Relaxed surfaces of ZnCr2O4 (Fd-3m)

Miller indices refer to the conventional cell with roughly a = 8.3 Å. A slab's termination, or an adsorbate's site, needn't be the most stable one. Unless it was free, the lattice is the bulk crystal's, which may come from another functional.

A (311) slab (40 Cr, 80 O and 20 Zn atoms, net moment 2 μB), relaxed in r2SCAN+rVV10:
140
Lattice="10.177 0 0 -3.4435 11.2239 0 0 0 26.766" pbc="T T F"
Cr 6.001 0.386 7.379
O 6.887 1.926 7.741
O 6.171 5.044 7.726
O 5.38 7.689 7.743
O 4.176 10.674 7.684
O 1.005 4.88 7.803
O -0.704 10.447 7.791
O 1.808 2.065 7.95
O 0.087 7.648 7.972
Cr 3.361 0.99 8.406
Zn -0.701 4.433 8.387
Cr 6.505 6.582 8.377
Zn -2.403 9.953 8.381
Cr 8.422 1.015 8.453
Cr 2.461 3.83 8.489
Cr 1.644 6.545 8.504
Cr 0.682 9.354 8.481
Zn 5.918 3.41 8.642
Zn 4.243 8.939 8.614
O 3.218 5.548 8.89
O 1.554 11.164 8.858
O 4.103 2.764 9.028
O 2.378 8.368 9.01
O 10.072 0.086 9.077
O 9.321 2.663 9.095
O 8.337 5.757 9.106
O 7.611 8.213 9.122
Cr 0.862 1.76 9.605
Cr -0.879 7.369 9.64
O 7.785 0.784 10.241
O 2.515 0.889 10.235
O 1.757 3.427 10.228
O 6.03 6.388 10.233
O 0.821 6.498 10.237
O 0.058 9.061 10.253
O 6.866 3.579 10.402
O 5.14 9.199 10.401
Zn 4.161 5.82 10.513
Zn 5.928 0.23 10.597
Cr 3.415 2.538 10.88
Cr 8.472 2.536 10.904
Cr 7.597 5.357 10.901
Cr 6.735 8.125 10.896
Cr 1.715 8.158 10.881
Cr 5.896 10.953 10.914
Zn 0.849 4.824 11.256
Zn -0.889 10.467 11.257
O -0.087 1.501 11.38
O -1.813 7.111 11.399
O -1.011 4.289 11.524
O -2.731 9.881 11.526
O 5.014 1.613 11.598
O 4.249 4.186 11.614
O 3.302 7.229 11.601
O 2.535 9.804 11.609
Cr 5.94 3.295 12.122
Cr 4.228 8.9 12.123
O 2.715 2.312 12.739
O 7.634 2.416 12.692
O 6.857 4.96 12.703
O 0.998 7.925 12.733
O 5.909 8.028 12.701
O 5.14 10.576 12.702
O 1.793 5.105 12.915
O 0.072 10.719 12.915
Zn 0.866 1.764 13.068
Zn -0.853 7.376 13.075
Cr 4.259 1.265 13.413
Cr 3.396 4.052 13.407
Cr 8.496 4.07 13.388
Cr 2.547 6.873 13.402
Cr 1.677 9.668 13.4
Cr 6.776 9.682 13.389
Zn 7.666 0.751 13.721
Zn 5.938 6.356 13.719
O 5.027 3.03 13.873
O 3.305 8.642 13.871
O 5.814 0.196 14.045
O 0.895 0.101 14.103
O -0.065 3.151 14.088
O -0.832 5.713 14.106
O 4.09 5.807 14.051
O -1.788 8.761 14.095
Cr 0.862 4.813 14.644
Cr -0.862 10.435 14.645
O 3.5 0.883 15.207
O 7.812 3.829 15.246
O 2.554 3.944 15.204
O 1.779 6.493 15.198
O 6.089 9.453 15.247
O 0.834 9.559 15.192
O 8.631 1.023 15.393
O 6.885 6.632 15.408
Zn 5.956 3.299 15.543
Zn 4.246 8.89 15.539
Cr -0.796 2.788 15.907
Cr -1.685 5.573 15.896
Cr 3.396 5.597 15.905
Cr -2.536 8.405 15.898
Cr -3.389 11.199 15.905
Cr 1.676 11.212 15.897
Zn 0.88 7.897 16.188
Zn 2.641 2.296 16.3
O -0.054 4.562 16.373
O -1.767 10.159 16.376
O 0.765 1.725 16.535
O -0.98 7.33 16.519
O 6.001 1.637 16.578
O 5.031 4.684 16.581
O 4.252 7.256 16.61
O 3.308 10.283 16.56
Cr 7.706 0.744 17.149
Cr 5.951 6.346 17.17
O 8.639 2.371 17.694
O 7.655 5.465 17.704
O 6.892 8.021 17.709
O 5.938 11.12 17.694
O 2.724 5.366 17.768
O 1.015 10.965 17.775
O 3.612 2.58 17.907
O 1.863 8.196 17.874
Zn 0.887 4.741 18.137
Zn -0.865 10.417 18.162
Cr 5.165 1.551 18.31
Cr 4.339 4.298 18.333
Cr -1.59 7.143 18.324
Cr 2.696 9.991 18.339
Cr 0.312 1.558 18.398
Zn 7.498 3.694 18.42
Cr 3.486 7.131 18.4
Zn 5.784 9.385 18.44
O 6.75 0.484 18.823
O 5.013 6.087 18.845
O 1.456 0.465 19.018
O 0.66 3.094 19.037
O 5.791 3.233 18.997
O -0.106 6.172 19.041
O 4.084 8.87 19.019
O -0.856 8.695 19.092
Cr 0.802 7.734 19.323

A (310) slab (32 Cr, 64 O and 16 Zn atoms, net moment 0.5 μB), relaxed in r2SCAN+rVV10 with the first 42 atoms held:
112
Lattice="8.3251 0 0 0 13.0887 0 0 0 24.273" pbc="T T F"
Cr 2.081 1.969 10.537
O 0.1 2.07 10.464
Cr 6.244 8.502 10.515
O 8.225 8.622 10.478
O 4.063 1.849 10.574
O 4.263 8.401 10.589
O 1.981 3.879 11.067
O 6.344 10.409 11.074
Zn 7.284 0.654 11.181
Cr 0 3.915 11.186
Zn 1.041 7.199 11.181
Cr 0 10.482 11.175
O 6.344 3.989 11.287
O 1.981 10.519 11.295
Cr 6.244 5.896 11.846
O 4.263 5.997 11.773
Cr 2.081 12.429 11.824
O 4.063 12.548 11.787
O 8.225 5.776 11.883
O 0.1 12.328 11.897
O 2.181 1.246 12.383
O 6.144 7.805 12.375
Cr 4.163 1.32 12.484
Zn 3.122 4.581 12.49
Cr 4.163 7.842 12.495
Zn 5.203 11.125 12.49
O 6.144 1.357 12.604
O 2.181 7.916 12.596
Cr 6.244 3.267 13.133
O 8.225 3.386 13.096
O 0.1 9.923 13.082
O 4.263 3.165 13.206
O 4.063 9.703 13.192
Cr 2.081 9.822 13.155
O 6.344 5.173 13.692
O 1.981 11.732 13.684
Zn 1.041 1.963 13.798
Cr 0 5.247 13.793
Zn 7.284 8.508 13.798
Cr 0 11.769 13.804
O 1.981 5.283 13.912
O 6.344 11.842 13.905
O 2.282 12.436 7.044
O 6.018 5.885 7.052
O 2.268 5.348 7.384
Cr 4.215 5.414 7.408
O 6.03 11.855 7.387
Cr 4.088 11.967 7.394
Zn 2.456 1.167 7.598
Zn 5.856 7.716 7.58
O 8.213 0.815 7.887
O 0.088 7.342 7.882
Cr 6.306 0.638 8.002
O 4.337 0.669 7.999
Cr 1.993 7.204 8.029
O 3.973 7.226 7.99
O 6.382 2.524 8.438
O 1.946 9.093 8.436
Zn 7.356 5.781 8.466
Zn 0.94 12.338 8.453
O 1.944 2.64 8.619
Cr 8.253 2.567 8.635
Cr 0.08 9.081 8.647
O 6.382 9.183 8.61
Cr 2.1 4.559 9.153
O 4.088 4.682 9.176
O 8.211 10.98 9.235
Cr 6.226 11.102 9.169
O 4.229 11.216 9.158
O 0.112 4.449 9.255
Zn 5.254 3.227 9.84
O 2.177 6.452 9.78
Zn 3.074 9.773 9.849
O 6.145 13.005 9.769
O 2.178 0.072 9.94
Cr 4.157 6.566 9.901
Cr 4.163 13.084 9.916
O 6.141 6.6 9.953
O 4.245 0.777 14.375
O 4.085 7.326 14.397
O 8.217 0.54 14.48
Cr 6.203 0.664 14.507
O 0.105 7.097 14.502
Cr 2.126 7.195 14.479
O 6.158 2.59 15.001
O 2.176 9.116 15.016
Cr 4.16 2.646 15.208
O 2.151 2.705 15.221
Zn 5.161 5.844 15.161
Cr 4.17 9.221 15.194
O 6.181 9.225 15.235
Zn 3.146 12.42 15.176
O 4.002 4.483 15.741
O 0.12 4.683 15.709
Cr 2.163 4.661 15.711
O 4.316 11.046 15.723
Cr 6.167 11.208 15.688
O 8.205 11.214 15.72
Zn 7.57 3.046 16.194
Zn 0.764 9.594 16.2
Cr 0.005 0.05 16.338
O 1.933 6.487 16.269
Cr 0.007 6.568 16.346
O 6.379 13 16.276
O 6.415 6.457 16.508
O 1.893 12.986 16.524
Cr 2.206 1.683 16.854
Cr 6.147 8.215 16.864
O 3.893 2.1 17.016
O 4.47 8.632 16.977
O 0.213 1.771 17.126
O 8.103 8.309 17.129

A (111) slab (24 Cr, 48 O and 12 Zn atoms), relaxed in r2SCAN+rVV10:
84
Lattice="5.8535 0 0 0 10.177 0 0 0 28.645" pbc="T T F"
Cr 2.911 3.434 7.27
Zn 0.012 1.646 8.207
Zn 2.934 6.874 8.173
O 1.556 2.698 8.342
O 4.322 2.698 8.341
O 2.942 4.972 8.308
O 5.84 10.049 8.431
O 2.925 0.08 8.529
O 5.839 5.159 8.537
O 1.355 7.698 8.483
O 4.504 7.727 8.53
Cr 2.95 1.715 9.536
Cr 1.426 4.335 9.535
Cr 0.011 6.869 9.473
Cr 1.459 9.364 9.487
Cr 4.392 9.369 9.465
Cr 4.431 4.321 9.554
O 2.92 3.458 10.542
O 5.847 8.533 10.566
O 4.278 0.833 10.663
O 1.586 0.858 10.655
O 0.009 3.603 10.69
O 1.329 5.92 10.68
O 4.504 5.927 10.674
O 2.941 8.706 10.691
Zn 2.917 6.879 11.344
Zn 0.004 1.745 11.364
Cr 2.916 0.072 11.911
Cr 5.833 5.17 11.938
Zn 2.921 3.47 12.501
Zn 0 8.562 12.5
O 2.933 1.628 13.164
O 1.336 4.41 13.175
O 4.508 4.397 13.19
O 0.004 6.715 13.169
O 1.587 9.494 13.182
O 4.266 9.499 13.171
O 5.843 1.792 13.294
O 2.913 6.877 13.289
Cr 1.461 0.946 14.313
Cr 4.388 0.93 14.333
Cr 0.01 3.481 14.33
Cr 1.459 6.02 14.334
Cr 4.385 6.033 14.312
Cr 2.936 8.571 14.316
O 2.916 0.084 15.352
O 5.84 5.175 15.357
O 0.007 0.248 15.482
O 1.339 2.553 15.474
O 4.514 2.559 15.464
O 2.931 5.338 15.477
O 4.263 7.643 15.47
O 1.581 7.655 15.455
Zn 2.927 3.49 16.146
Zn 5.848 8.582 16.144
Cr 5.843 1.804 16.735
Cr 2.906 6.883 16.707
Zn 2.93 0.131 17.282
Zn 5.844 5.173 17.301
O 1.351 1.042 17.983
O 4.513 1.018 17.991
O 0.015 3.346 17.955
O 1.577 6.126 17.971
O 4.256 6.132 17.966
O 2.936 8.449 17.956
O 2.921 3.519 18.079
O 5.846 8.594 18.104
Cr 0.023 0.161 19.109
Cr 1.504 7.731 19.092
Cr 4.353 7.717 19.111
Cr 1.465 2.683 19.181
Cr 4.386 2.688 19.159
Cr 2.938 5.184 19.173
O 5.852 1.796 20.117
O 1.577 4.326 20.116
O 2.913 6.893 20.109
O 2.913 2.004 20.215
O 4.282 4.355 20.162
O 0.015 7.081 20.337
O 1.395 9.354 20.304
O 4.483 9.355 20.304
Zn 2.939 0.23 20.439
Zn 0.007 5.179 20.474
Cr 5.839 8.619 21.375

A (310) slab (32 Cr, 64 O and 16 Zn atoms), relaxed in r2SCAN+rVV10:
112
Lattice="8.3251 0 0 0 13.0887 0 0 0 24.8758" pbc="T T F"
O 0.265 2.261 7.161
O 3.843 1.908 7.262
Cr 2.215 2.441 7.493
O 6.433 10.508 7.667
O 1.864 4.351 7.768
Cr 8.248 3.947 7.975
O 6.342 4.034 8.031
O 1.845 10.548 7.984
Cr 8.12 10.611 8.008
Zn 7.602 0.977 8.08
Zn 1.653 6.308 8.271
O 4.209 6.05 8.493
O 3.982 12.516 8.519
O 8.129 5.843 8.593
Cr 2.137 12.341 8.572
O 0.105 12.41 8.573
Cr 6.132 5.881 8.657
O 2.146 1.254 9.033
Zn 5.193 11.108 8.968
Cr 4.147 1.252 9.053
O 6.093 7.741 9.09
O 6.146 1.342 9.244
Zn 3.274 4.543 9.238
O 2.206 7.848 9.221
Cr 4.232 7.797 9.275
Cr 2.066 9.804 9.737
Cr 6.215 3.25 9.802
O 8.219 3.392 9.807
O 4.056 9.696 9.827
O 0.072 9.904 9.783
O 4.263 3.105 9.908
O 6.302 5.157 10.425
Zn 7.238 8.469 10.427
O 1.937 11.706 10.374
Zn 1.065 1.947 10.511
Cr 8.281 5.257 10.509
Cr 8.285 11.769 10.485
O 1.953 5.292 10.575
O 6.317 11.825 10.563
Cr 6.212 0.644 11.114
O 4.249 0.756 11.053
Cr 2.059 7.199 11.136
O 4.045 7.304 11.111
O 8.204 0.543 11.156
O 0.081 7.091 11.222
O 2.176 9.095 11.635
O 6.13 2.546 11.683
Cr 4.15 9.191 11.745
Cr 4.152 2.578 11.799
Zn 3.112 12.451 11.766
O 2.167 2.686 11.911
Zn 5.186 5.892 11.868
O 6.131 9.203 11.893
O 0.077 4.685 12.39
Cr 6.221 11.119 12.401
O 8.2 11.248 12.385
O 4.037 4.458 12.491
Cr 2.059 4.588 12.475
O 4.239 11.022 12.486
O 1.969 6.504 12.983
Zn 1.023 9.814 13.008
O 6.329 13.021 12.965
Cr 8.315 0.04 13.077
Zn 7.274 3.255 13.11
Cr 8.313 6.515 13.131
O 1.967 0.072 13.192
O 6.339 6.612 13.241
O 4.042 2.074 13.72
Cr 6.222 8.507 13.74
O 4.243 8.616 13.654
O 0.087 1.862 13.823
Cr 2.05 1.974 13.762
O 8.208 8.402 13.765
O 2.154 3.881 14.313
O 6.116 10.414 14.301
Zn 5.227 0.671 14.365
Cr 4.123 3.938 14.391
Zn 3.075 7.237 14.449
Cr 4.118 10.449 14.367
O 6.1 4.001 14.502
O 2.14 10.55 14.45
O 8.219 6.011 15.049
O 0.1 12.602 14.967
O 4.235 5.803 15.093
Cr 6.229 5.903 15.139
O 4.056 12.315 15.069
Cr 2.052 12.456 15.074
O 1.984 1.275 15.632
Cr 0.069 7.909 15.601
Zn 7.437 11.163 15.638
O 6.369 7.859 15.655
O 6.308 1.364 15.842
Cr 8.31 1.366 15.823
O 1.93 7.966 15.786
Zn 1.03 4.599 15.908
Cr 1.97 9.825 16.219
O 4.267 3.297 16.302
Cr 6.3 3.366 16.304
O 3.967 9.863 16.283
O 8.145 3.19 16.357
O 0.047 9.656 16.383
Zn 5.816 9.398 16.604
Zn 3.439 1.641 16.796
O 2.18 11.672 16.845
Cr 3.958 5.095 16.868
O 6.007 5.158 16.892
Cr 4.086 11.759 16.901
O 6.026 11.355 17.108
O 2.27 5.198 17.209
Cr 6.377 0.177 17.383
O 8.006 0.71 17.614
O 4.428 0.356 17.715

A (310) slab (48 Cr, 96 O and 24 Zn atoms), relaxed in r2SCAN+rVV10 with the first 62 atoms held:
168
Lattice="8.3251 0 0 0 13.0887 0 0 0 30.1113" pbc="T T F"
Cr 2.081 4.587 12.449
O 0.1 4.688 12.375
Cr 6.244 11.12 12.427
O 8.225 11.239 12.39
O 4.063 4.467 12.486
O 4.263 11.019 12.5
O 1.981 6.496 12.978
O 6.344 13.026 12.986
Cr 0 0.011 13.087
Zn 7.284 3.272 13.092
Cr 0 6.533 13.098
Zn 1.041 9.817 13.092
O 1.981 0.048 13.206
O 6.344 6.607 13.199
Cr 2.081 1.958 13.736
O 4.063 2.077 13.699
O 4.263 8.614 13.684
O 0.1 1.857 13.809
O 8.225 8.394 13.795
Cr 6.244 8.513 13.758
O 2.181 3.864 14.294
O 6.144 10.423 14.287
Zn 5.203 0.654 14.401
Cr 4.163 3.938 14.396
Zn 3.122 7.199 14.401
Cr 4.163 10.46 14.407
O 6.144 3.975 14.515
O 2.181 10.533 14.508
Cr 6.244 5.884 15.044
O 8.225 6.004 15.008
O 0.1 12.541 14.993
O 4.263 5.783 15.118
O 4.063 12.32 15.104
Cr 2.081 12.44 15.067
O 1.981 1.261 15.596
O 6.344 7.791 15.603
Cr 0 1.298 15.716
Zn 1.041 4.581 15.71
Cr 0 7.864 15.704
Zn 7.284 11.125 15.71
O 6.344 1.371 15.817
O 1.981 7.901 15.824
O 4.263 3.379 16.302
O 4.063 9.931 16.317
O 8.225 3.158 16.413
Cr 6.244 3.278 16.376
O 0.1 9.71 16.427
Cr 2.081 9.811 16.353
O 6.144 5.188 16.905
O 2.181 11.717 16.912
Zn 3.122 1.963 17.019
Cr 4.163 5.224 17.025
Zn 5.203 8.508 17.019
Cr 4.163 11.791 17.013
O 2.181 5.298 17.126
O 6.144 11.828 17.133
O 8.225 0.768 17.625
O 0.1 7.306 17.611
O 4.263 0.548 17.736
Cr 6.244 0.649 17.662
O 4.063 7.085 17.721
Cr 2.081 7.204 17.685
O 0.279 2.258 7.159
O 3.859 1.908 7.264
Cr 2.228 2.438 7.491
O 6.446 10.508 7.68
O 1.881 4.35 7.762
Cr 8.265 3.949 7.965
O 6.359 4.038 8.02
O 1.86 10.545 7.998
Cr 8.134 10.61 8.017
Zn 7.616 0.972 8.079
Zn 1.674 6.314 8.268
O 4.223 6.06 8.49
O 3.998 12.514 8.523
O 8.149 5.846 8.58
Cr 6.149 5.888 8.644
Cr 2.153 12.338 8.579
O 0.121 12.409 8.581
O 2.162 1.253 9.033
Zn 5.21 11.11 8.987
Cr 4.164 1.249 9.054
O 6.106 7.744 9.094
O 6.165 1.337 9.249
Zn 3.294 4.542 9.221
O 2.219 7.855 9.224
Cr 4.245 7.808 9.277
Cr 6.234 3.249 9.79
O 8.238 3.393 9.798
O 4.068 9.7 9.846
Cr 2.077 9.807 9.757
O 0.085 9.905 9.79
O 4.283 3.107 9.899
O 6.323 5.156 10.408
Zn 7.24 8.483 10.438
O 1.954 11.71 10.382
Zn 1.074 1.94 10.504
Cr 8.299 5.261 10.492
Cr 8.302 11.766 10.495
O 1.973 5.299 10.565
O 6.336 11.828 10.576
Cr 6.228 0.64 11.127
O 4.265 0.756 11.056
Cr 2.073 7.214 11.131
O 4.054 7.314 11.112
O 8.223 0.539 11.176
O 0.097 7.097 11.203
O 6.151 2.551 11.673
O 2.182 9.101 11.662
Cr 4.176 2.582 11.79
Zn 5.192 5.892 11.827
Cr 4.161 9.197 11.768
Zn 3.141 12.437 11.773
O 2.187 2.685 11.895
O 6.142 9.209 11.904
O 6.35 2.551 18.216
O 1.979 9.116 18.208
Cr 0.014 2.653 18.322
Zn 7.303 5.888 18.338
Cr 8.324 9.127 18.344
Zn 1.03 12.432 18.284
O 1.988 2.685 18.438
O 6.344 9.223 18.45
O 4.061 4.696 18.935
O 4.26 11.228 18.908
Cr 2.066 4.596 18.985
O 8.216 11.011 18.999
Cr 6.236 11.11 18.98
O 0.102 4.48 19.056
O 2.173 6.496 19.536
O 6.136 13.025 19.546
Zn 5.236 3.296 19.607
Cr 4.139 6.559 19.617
Cr 4.137 13.063 19.619
O 2.161 0.079 19.703
O 6.117 6.614 19.729
Zn 3.077 9.841 19.674
O 0.12 2.128 20.213
O 4.076 1.843 20.313
Cr 2.072 1.987 20.321
O 4.247 8.419 20.321
O 8.231 8.625 20.265
Cr 6.24 8.517 20.354
Cr 0.082 10.516 20.834
Zn 7.457 0.694 20.89
O 2.002 3.898 20.863
O 6.382 10.469 20.888
O 1.944 10.58 21.017
Cr 0.002 3.986 21.057
O 6.324 3.983 21.079
Zn 1.048 7.214 21.125
O 4.283 5.915 21.53
Cr 6.315 5.986 21.533
Cr 1.986 12.436 21.467
O 3.986 12.478 21.531
O 8.16 5.81 21.589
O 0.061 12.265 21.621
Zn 5.837 12.01 21.844
Zn 3.454 4.263 22.032
O 2.197 1.198 22.091
Cr 4.103 1.287 22.146
Cr 3.972 7.714 22.094
O 6.023 7.779 22.113
O 6.044 0.886 22.35
O 2.283 7.816 22.432
Cr 6.391 2.798 22.621
O 8.022 3.327 22.848
O 4.442 2.977 22.952

A (311) slab (64 Cr, 128 O and 32 Zn atoms, net moment 2 μB), relaxed in r2SCAN+rVV10 with the first 78 atoms held:
224
Lattice="10.177 0 0 -3.4435 11.2239 0 0 0 34.2576" pbc="T T F"
Zn 7.661 0.746 13.706
Zn 5.94 6.358 13.706
O 5.03 3.032 13.879
O 3.309 8.643 13.879
O 5.816 0.194 14.034
O 4.094 5.806 14.034
O 0.891 0.104 14.108
O -0.067 3.149 14.097
O -0.831 5.716 14.108
O -1.789 8.761 14.097
Cr 0.861 4.819 14.632
Cr -0.861 10.431 14.632
O 3.501 0.879 15.195
O 7.805 3.837 15.237
O 2.553 3.944 15.191
O 1.78 6.491 15.195
O 6.083 9.449 15.237
O 0.831 9.556 15.191
O 8.599 1.019 15.399
O 6.878 6.631 15.399
Zn 5.959 3.294 15.579
Zn 4.237 8.906 15.579
Cr -0.822 2.79 15.902
Cr -1.691 5.58 15.896
Cr 3.412 5.598 15.886
Cr -2.544 8.401 15.902
Cr -3.412 11.192 15.896
Cr 1.691 11.21 15.886
Zn 2.573 2.272 16.203
Zn 0.851 7.884 16.203
O -0.058 4.558 16.376
O -1.78 10.17 16.376
O 0.727 1.72 16.531
O -0.995 7.332 16.531
O 5.979 1.63 16.605
O 5.021 4.675 16.594
O 4.258 7.242 16.605
O 3.299 10.287 16.594
Cr 7.671 0.734 17.129
Cr 5.949 6.346 17.129
O 8.59 2.406 17.692
O 2.716 5.364 17.734
O 7.641 5.47 17.688
O 6.868 8.018 17.692
O 0.995 10.975 17.734
O 5.919 11.082 17.688
O 3.511 2.546 17.896
O 1.789 8.158 17.896
Zn 0.87 4.82 18.076
Zn -0.851 10.432 18.076
Cr 0.046 1.512 18.383
Cr 5.12 1.495 18.394
Cr 4.266 4.316 18.399
Cr -1.676 7.124 18.383
Cr 3.398 7.106 18.394
Cr 2.544 9.928 18.399
Zn 7.661 3.799 18.7
Zn 5.94 9.411 18.7
O 6.752 0.472 18.874
O 5.03 6.084 18.874
O 5.816 3.247 19.028
O 4.094 8.859 19.028
O 1.654 0.59 19.091
O 0.891 3.157 19.102
O -0.067 6.202 19.091
O -0.831 8.769 19.102
Cr 2.583 2.26 19.626
Cr 0.861 7.872 19.626
O 9.526 1.278 20.232
O 4.274 1.385 20.185
O 3.501 3.932 20.189
O 7.805 6.89 20.232
O 2.553 6.997 20.185
O 1.78 9.544 20.189
O 8.599 4.072 20.393
O 6.878 9.684 20.393
Zn 7.681 0.734 20.573
Zn 5.959 6.346 20.573
Cr 6.004 0.388 7.377
O 6.889 1.927 7.74
O 6.173 5.044 7.724
O 5.382 7.69 7.742
O 4.178 10.674 7.683
O 1.008 4.881 7.8
O -0.701 10.447 7.788
O 1.811 2.066 7.947
O 0.09 7.649 7.969
Cr 3.365 0.99 8.403
Zn -0.698 4.434 8.383
Cr 6.508 6.582 8.374
Zn -2.399 9.954 8.377
Cr 8.425 1.015 8.451
Cr 2.465 3.831 8.486
Cr 1.647 6.545 8.501
Cr 0.685 9.354 8.478
Zn 5.921 3.412 8.641
Zn 4.246 8.94 8.614
O 3.221 5.549 8.889
O 1.558 11.164 8.856
O 4.106 2.764 9.025
O 2.381 8.368 9.008
O 10.075 0.086 9.074
O 9.324 2.664 9.092
O 8.341 5.758 9.102
O 7.614 8.214 9.118
Cr 0.865 1.761 9.601
Cr -0.876 7.369 9.637
O 7.788 0.784 10.238
O 2.517 0.89 10.231
O 1.761 3.427 10.225
O 6.033 6.389 10.23
O 0.824 6.499 10.234
O 0.062 9.061 10.249
O 6.869 3.58 10.402
O 5.141 9.199 10.402
Zn 4.164 5.823 10.511
Zn 5.932 0.227 10.595
Cr 3.417 2.537 10.876
Cr 8.474 2.537 10.902
Cr 7.601 5.357 10.897
Cr 6.739 8.126 10.893
Cr 1.717 8.158 10.88
Cr 5.899 10.953 10.911
Zn 0.851 4.825 11.251
Zn -0.887 10.466 11.252
O -0.084 1.502 11.378
O -1.809 7.112 11.397
O -1.007 4.289 11.522
O -2.728 9.882 11.523
O 5.018 1.614 11.595
O 4.253 4.185 11.61
O 3.304 7.23 11.6
O 2.537 9.803 11.61
Cr 5.944 3.295 12.124
Cr 4.229 8.9 12.127
O 2.717 2.311 12.737
O 7.638 2.417 12.69
O 6.861 4.961 12.698
O 0.999 7.924 12.731
O 5.913 8.03 12.696
O 5.144 10.576 12.697
O 1.793 5.106 12.91
O 0.073 10.717 12.911
Zn 0.864 1.766 13.065
Zn -0.852 7.379 13.075
Cr 4.265 1.267 13.406
Cr 3.402 4.052 13.398
Cr 8.496 4.073 13.387
Cr 2.549 6.877 13.403
Cr 1.679 9.663 13.402
Cr 6.776 9.68 13.388
Cr 0.894 0.229 20.899
Cr 0.027 3.022 20.895
Cr 5.137 3.036 20.881
Cr -0.823 5.837 20.893
Cr -1.693 8.637 20.886
Cr 3.415 8.653 20.88
Zn 2.578 5.325 21.208
Zn 0.858 10.94 21.209
O 1.66 1.999 21.364
O -0.063 7.609 21.363
O 0.725 4.775 21.536
O -0.996 10.386 21.533
O 6.747 2.117 21.585
O 5.979 4.683 21.599
O 5.022 7.728 21.588
O 4.262 10.294 21.597
Cr 7.673 3.782 22.129
Cr 5.949 9.403 22.129
O 4.446 2.797 22.74
O -0.812 2.911 22.689
O -1.587 5.46 22.687
O 2.723 8.421 22.739
O -2.533 8.528 22.68
O -3.31 11.074 22.693
O 3.519 5.6 22.899
O 1.821 11.214 22.884
Zn 2.59 2.265 23.035
Zn 0.88 7.859 23.031
Cr 6.014 1.755 23.401
Cr 5.127 4.54 23.388
Cr 0.03 4.565 23.393
Cr 4.274 7.373 23.39
Cr -1.691 10.179 23.386
Cr 3.422 10.165 23.398
Zn 7.689 6.866 23.675
Zn 9.452 1.262 23.787
O 6.759 3.53 23.861
O 5.046 9.127 23.865
O 7.576 0.692 24.027
O 5.831 6.298 24.01
O 2.634 0.603 24.068
O 1.665 3.652 24.07
O 0.886 6.222 24.099
O -0.059 9.251 24.05
Cr 0.896 10.935 24.64
Cr 2.585 5.313 24.66
O 5.272 1.338 25.187
O 4.289 4.433 25.196
O 3.525 6.988 25.201
O 2.572 10.087 25.186
O -0.642 4.333 25.255
O -2.352 9.933 25.263
O 0.245 1.548 25.394
O -1.504 7.164 25.362
Zn 7.698 3.708 25.625
Zn 5.946 9.384 25.651
Cr 1.797 0.518 25.799
Cr 0.972 3.265 25.822
Cr 5.221 6.111 25.815
Cr -0.671 8.959 25.829
Cr 7.123 0.525 25.889
Zn 4.131 2.661 25.911
Cr 0.119 6.098 25.889
Zn 2.416 8.352 25.931
O 1.645 5.054 26.335
O -0.061 10.675 26.314
O 7.472 2.061 26.528
O 2.423 2.201 26.486
O 6.705 5.139 26.531
O 0.716 7.837 26.509
O 4.825 10.656 26.509
O 5.956 7.662 26.582
Cr 7.614 6.7 26.812
